Relaxed structures: I41md NbP(001) on Fd-3m LaNi2(100)

5 cells of NbP(001) on 2 of LaNi2(100), with [120] along [001]; the film is strained by −2.4% and −2.4% in the plane and +2.3% along its normal. The learned potential PET-MAD placed the film on the substrate, for up to three pairs of terminations. DFT then relaxed up to 6 Å on each side of the interface, with the rest of the substrate held and the rest of the film rigid, and the same atoms of each slab alone.

The interface (14 La, 25 Nb, 28 Ni and 25 P atoms), relaxed in r2SCAN+rVV10:
92
Lattice="5.1454 5.1454 0 -5.1454 5.1454 0 0 0 40.32" pbc="T T F"
La -2.575 5.134 7.113
La 2.571 5.134 7.113
Ni 0 1.243 8.202
Ni 0 3.894 8.208
Ni 0 6.389 8.202
Ni 0 9.039 8.208
La -2.572 7.708 8.975
La 2.573 7.708 8.975
Ni -3.808 5.142 9.866
Ni -1.34 5.142 9.868
Ni 1.337 5.142 9.866
Ni 3.805 5.142 9.868
La 0.002 2.573 10.809
La 0.002 7.718 10.809
Ni -2.572 3.853 11.694
Ni 2.574 3.853 11.694
Ni -2.572 6.437 11.695
Ni 2.574 6.437 11.695
La 0 0 12.596
La 0 5.145 12.596
Ni -1.286 2.573 13.506
Ni 1.286 2.573 13.506
Ni -1.286 7.718 13.506
Ni 1.286 7.718 13.506
La 2.61 5.055 14.395
La -2.598 5.23 14.374
Ni 0.024 1.348 15.321
Ni 0.063 3.857 15.289
Ni -0.023 6.428 15.299
Ni -0.038 8.979 15.349
La 2.532 7.69 16.087
La -2.564 7.723 16.364
Ni -3.933 5.127 17.025
Ni -1.346 5.05 16.952
Ni 1.409 5.178 17.089
Ni 4.016 5.248 17.133
La 0.138 3.042 18.276
La -0.249 7.08 18.333
Ni -2.723 3.77 18.574
Ni 2.664 6.583 18.7
Ni 3.262 4.333 19.154
Ni -3.664 5.788 19.248
Nb -0.633 1.381 20.725
Nb -1.704 4.494 20.682
Nb 1.494 5.562 20.699
Nb 0.438 8.694 20.713
Nb -2.675 7.607 20.752
P 0.401 3.498 21.609
P -0.606 6.573 21.597
P 3.515 4.518 21.702
P -3.708 5.543 21.718
P 2.47 7.603 21.7
Nb -1.124 2.979 23.583
Nb 1.949 4.008 23.577
Nb -2.149 6.074 23.579
Nb 0.918 7.098 23.579
Nb -0.103 10.186 23.619
P 0.936 1.956 24.592
P -3.18 4.009 24.596
P -0.1 5.039 24.585
P 2.975 6.071 24.597
P -1.137 8.125 24.593
Nb 0.413 3.497 26.512
Nb 3.501 4.526 26.512
Nb -3.703 5.555 26.512
Nb -0.616 6.584 26.512
Nb 2.471 7.613 26.512
P -0.615 1.44 27.5
P -1.644 4.527 27.5
P 1.443 5.556 27.5
P -2.674 7.614 27.5
P 0.414 8.644 27.5
Nb 0.928 1.957 29.407
Nb -3.189 4.015 29.407
Nb -0.101 5.044 29.407
Nb 2.986 6.073 29.407
Nb -1.131 8.131 29.407
P -1.131 2.985 30.413
P 1.957 4.014 30.413
P 5.044 5.043 30.413
P -2.16 6.072 30.413
P 0.927 7.101 30.413
Nb -0.621 1.444 32.358
Nb 2.467 2.473 32.358
Nb -1.65 4.531 32.358
Nb 1.438 5.56 32.358
Nb 0.408 8.648 32.358
P 0.409 3.5 33.308
P 3.497 4.529 33.308
P -3.707 5.558 33.308
P -0.62 6.587 33.308
P 2.468 7.616 33.308

The strained slab of I41md NbP(001) alone (25 Nb and 25 P atoms), relaxed in r2SCAN+rVV10:
50
Lattice="5.1454 5.1454 0 -5.1454 5.1454 0 0 0 25.6" pbc="T T F"
Nb -0.58 1.458 6.486
Nb -1.608 4.544 6.486
Nb 1.48 5.574 6.486
Nb -2.637 7.633 6.486
Nb 0.45 8.661 6.486
P 0.45 3.516 7.39
P 3.538 4.545 7.39
P -3.666 5.574 7.39
P -0.579 6.603 7.389
P 2.508 7.632 7.39
Nb -1.094 3.001 9.312
Nb 1.994 4.03 9.312
Nb -2.123 6.089 9.311
Nb 0.965 7.118 9.312
Nb -0.064 10.205 9.312
P 0.965 1.972 10.316
P -3.152 4.03 10.316
P -0.065 5.06 10.316
P 3.023 6.089 10.316
P -1.094 8.147 10.316
Nb 0.45 3.516 12.229
Nb 3.537 4.545 12.229
Nb -3.666 5.574 12.229
Nb -0.579 6.603 12.229
Nb 2.508 7.632 12.229
P -0.579 1.459 13.217
P -1.608 4.546 13.217
P 1.48 5.575 13.217
P -2.637 7.633 13.217
P 0.451 8.663 13.217
Nb 0.964 1.976 15.123
Nb -3.152 4.034 15.123
Nb -0.065 5.063 15.123
Nb 3.023 6.092 15.123
Nb -1.094 8.15 15.123
P -1.094 3.004 16.129
P 1.993 4.033 16.129
P -2.123 6.091 16.129
P 0.964 7.12 16.129
P -0.065 10.207 16.129
Nb -0.584 1.463 18.075
Nb -1.613 4.55 18.075
Nb 1.474 5.579 18.075
Nb -2.642 7.638 18.075
Nb 0.445 8.667 18.075
P 0.446 3.519 19.024
P 3.534 4.548 19.024
P -3.67 5.577 19.024
P -0.583 6.606 19.024
P 2.504 7.635 19.024

The interface (14 La, 25 Nb, 28 Ni and 25 P atoms), relaxed in r2SCAN+rVV10:
92
Lattice="5.1454 5.1454 0 -5.1454 5.1454 0 0 0 40.32" pbc="T T F"
La -2.591 2.595 6.655
La 2.554 2.595 6.655
Ni -2.612 5.153 7.126
Ni 2.533 5.153 7.126
La -0.001 0.013 8.959
Ni -2.569 3.792 9.044
Ni 2.577 3.792 9.044
La -0.001 5.158 8.959
Ni -2.571 6.503 9.042
Ni 2.575 6.503 9.042
Ni -1.202 2.573 10.628
Ni 1.204 2.573 10.629
Ni -1.202 7.718 10.628
Ni 1.204 7.719 10.629
La -2.576 5.143 11.413
La 2.569 5.143 11.413
Ni -0.001 1.255 12.344
Ni 0 3.892 12.347
Ni -0.001 6.4 12.344
Ni 0 9.038 12.347
La -2.573 2.573 13.238
La 2.573 2.573 13.238
Ni 3.912 5.106 14.116
Ni -1.35 5.164 14.087
Ni 1.287 5.171 14.055
Ni -3.973 5.072 14.169
La 0.053 2.779 15.117
La 0.067 7.037 15.616
Ni 2.528 3.967 15.752
Ni -2.721 6.326 15.846
Ni 2.68 6.41 15.817
Ni -2.599 3.908 15.855
La 4.873 4.93 17.143
Ni -1.17 2.718 17.42
Ni -1.893 7.901 17.569
Ni 1.079 1.955 17.711
La 1.089 4.338 18.725
La -2.115 5.329 18.662
Ni -0.098 7.1 18.718
La 2.264 7.291 18.977
Ni -0.035 1.236 19.706
Ni -1.192 8.886 19.757
Nb 2.008 2.399 21.167
Nb -4.214 4.456 21.204
Nb -0.057 6.504 21.233
Nb -1.065 3.371 21.269
Nb 3.065 5.463 21.349
P 0.973 4.43 22.143
P -2.124 5.474 22.109
P -0.013 1.353 22.21
P 1.989 7.543 22.162
P -1.079 8.538 22.2
Nb 0.466 2.904 24.103
Nb -2.632 3.937 24.072
Nb 4.577 4.953 24.105
Nb 1.492 5.983 24.093
Nb -1.606 7.004 24.085
P -1.601 1.873 25.09
P 2.52 3.925 25.096
P -0.572 4.958 25.089
P -3.657 5.986 25.097
P 0.462 8.039 25.089
Nb -0.055 1.354 27.01
Nb 0.974 4.442 27.01
Nb -2.113 5.471 27.01
Nb 2.003 7.529 27.01
Nb -1.084 8.558 27.01
P 2.004 2.384 27.998
P -1.083 3.413 27.998
P -4.17 4.442 27.998
P 3.033 5.471 27.998
P -0.054 6.5 27.998
Nb -1.595 1.869 29.905
Nb 2.521 3.927 29.905
Nb -0.566 4.956 29.905
Nb -3.654 5.985 29.905
Nb 0.463 8.043 29.905
P 0.462 2.898 30.911
P -2.625 3.927 30.911
P 4.578 4.956 30.911
P 1.491 5.985 30.911
P -1.596 7.014 30.911
Nb 2.009 2.379 32.856
Nb -1.079 3.408 32.856
Nb -4.166 4.437 32.856
Nb 3.038 5.466 32.856
Nb -0.05 6.495 32.856
P -0.052 1.351 33.806
P 0.977 4.438 33.806
P -2.11 5.467 33.806
P 2.006 7.525 33.806
P -1.081 8.554 33.806

The interface (14 La, 25 Nb, 28 Ni and 25 P atoms), relaxed in r2SCAN+rVV10:
92
Lattice="5.1454 5.1454 0 -5.1454 5.1454 0 0 0 40.32" pbc="T T F"
Ni 0.003 1.285 7.29
La -2.573 2.581 7.332
La 2.572 2.581 7.332
Ni 0.002 3.863 7.293
Ni 0.003 6.431 7.29
Ni 0.002 9.008 7.293
Ni -3.778 5.147 8.817
Ni -1.365 5.145 8.818
Ni 1.368 5.147 8.817
Ni 3.78 5.145 8.818
La 0.001 2.571 9.623
La 0.001 7.716 9.623
Ni -2.572 3.825 10.542
Ni 2.573 3.825 10.542
Ni -2.571 6.466 10.544
Ni 2.575 6.466 10.544
La -5.144 5.143 11.432
La 0.002 5.143 11.432
Ni -1.286 2.573 12.354
Ni 1.286 2.573 12.354
Ni -1.286 7.718 12.354
Ni 1.286 7.718 12.354
La -2.573 5.145 13.264
La 2.573 5.145 13.264
Ni 0.142 1.208 14.014
Ni 0.161 3.942 14.04
Ni -0.136 6.386 14.079
Ni -0.147 9.047 14.08
La -2.545 7.666 15.634
La -1.083 2.567 15.702
La 1.113 7.741 15.827
Ni -1.365 5.136 15.983
Ni 3.742 5.101 15.97
Ni -3.893 5.302 16.016
Ni 1.249 4.926 16.122
Ni -2.584 3.926 18.147
Ni 2.531 6.312 18.065
Ni 2.441 3.859 18.251
Ni -2.824 6.295 18.299
La -0.211 9.543 18.315
La -0.077 6.05 18.354
La 0.001 2.683 18.529
Nb -1.823 7.224 20.548
Nb 1.564 8.297 20.529
Nb 2.448 5.19 20.611
Nb 0.378 1.048 20.859
Nb -0.665 4.181 20.86
P 0.373 6.299 21.536
P -0.633 9.216 21.538
P -1.699 2.078 21.667
P 1.42 3.159 21.656
P -2.716 5.187 21.662
Nb 2.97 3.636 23.541
Nb -4.27 4.667 23.535
Nb -1.15 5.704 23.533
Nb 1.901 6.732 23.542
Nb -0.137 2.612 23.562
P 0.901 4.673 24.549
P -2.202 3.646 24.552
P 3.97 5.696 24.55
P -3.219 6.725 24.551
P -0.138 7.757 24.552
Nb -1.682 2.097 26.471
Nb 1.406 3.126 26.471
Nb -2.711 5.184 26.471
Nb 0.377 6.213 26.471
Nb -0.653 9.3 26.471
P 0.377 1.069 27.459
P -0.652 4.156 27.459
P 2.435 5.185 27.459
P -1.681 7.244 27.459
P 1.406 8.273 27.459
Nb -2.196 3.644 29.366
Nb 0.891 4.673 29.366
Nb 3.978 5.702 29.366
Nb -3.225 6.731 29.366
Nb -0.138 7.76 29.366
P -0.138 2.614 30.372
P 2.949 3.643 30.372
P -4.255 4.672 30.372
P -1.167 5.701 30.372
P 1.92 6.73 30.372
Nb 0.372 1.073 32.317
Nb -0.657 4.16 32.317
Nb 2.43 5.189 32.317
Nb -1.686 7.248 32.317
Nb 1.401 8.277 32.317
P -1.685 2.1 33.267
P 1.402 3.129 33.267
P -2.715 5.187 33.267
P 0.373 6.216 33.267
P -0.656 9.304 33.267
